Relaxed surfaces of Hf3Tc2Pd (P4/mmm)

Miller indices refer to the conventional cell with roughly a = 3.3 Å, c = 9.6 Å. A slab's termination, or an adsorbate's site, needn't be the most stable one. Unless it was free, the lattice is the bulk crystal's, which may come from another functional.

A (001) slab with Hf beyond the crystal's formula (4 Hf, 1 Pd and 2 Tc atoms), relaxed in PBEsol:
7
Lattice="3.2611 0 0 0 3.2611 0 0 0 24.6499" pbc="T T F"
Hf 0 0 7.6
Tc 1.631 1.631 9.045
Hf 0 0 10.654
Pd 1.631 1.631 12.325
Hf 0 0 13.996
Tc 1.631 1.631 15.605
Hf 0 0 17.05

A (001) slab (12 Hf, 4 Pd and 8 Tc atoms), relaxed in PBEsol:
24
Lattice="3.2611 0 0 0 6.5221 0 0 0 34.2999" pbc="T T F"
Pd 1.631 4.892 7.704
Hf 0 3.265 9.2
Hf 0 6.519 9.2
Tc 1.631 1.631 10.649
Tc 1.631 4.892 10.688
Hf 0 0.002 12.327
Hf 0 3.259 12.327
Tc 1.631 1.631 13.98
Tc 1.631 4.892 13.981
Hf 0 0.001 15.458
Hf 0 3.26 15.458
Pd 1.631 1.631 17.15
Pd 1.631 4.892 17.15
Hf 0 0.001 18.842
Hf 0 3.26 18.842
Tc 1.631 1.631 20.32
Tc 1.631 4.892 20.319
Hf 0 0.002 21.973
Hf 0 3.259 21.973
Tc 1.631 4.892 23.611
Tc 1.631 1.631 23.651
Hf 0 3.265 25.1
Hf 0 6.519 25.1
Pd 1.631 4.892 26.596

A (001) slab with HfPd2 beyond the crystal's formula (4 Hf, 3 Pd and 2 Tc atoms), relaxed in PBEsol:
9
Lattice="3.2611 0 0 0 3.2611 0 0 0 27.9466" pbc="T T F"
Pd 1.631 1.631 7.695
Hf 0 0 9.161
Tc 1.631 1.631 10.757
Hf 0 0 12.281
Pd 1.631 1.631 13.973
Hf 0 0 15.666
Tc 1.631 1.631 17.19
Hf 0 0 18.785
Pd 1.631 1.631 20.251

A (001) slab with Pd beyond the crystal's formula (3 Hf, 2 Pd and 2 Tc atoms), relaxed in PBEsol:
7
Lattice="3.2611 0 0 0 3.2611 0 0 0 24.6499" pbc="T T F"
Pd 1.631 1.631 7.685
Hf 0 0 9.171
Tc 1.631 1.631 10.693
Hf 0 0 12.325
Tc 1.631 1.631 13.957
Hf 0 0 15.479
Pd 1.631 1.631 16.965
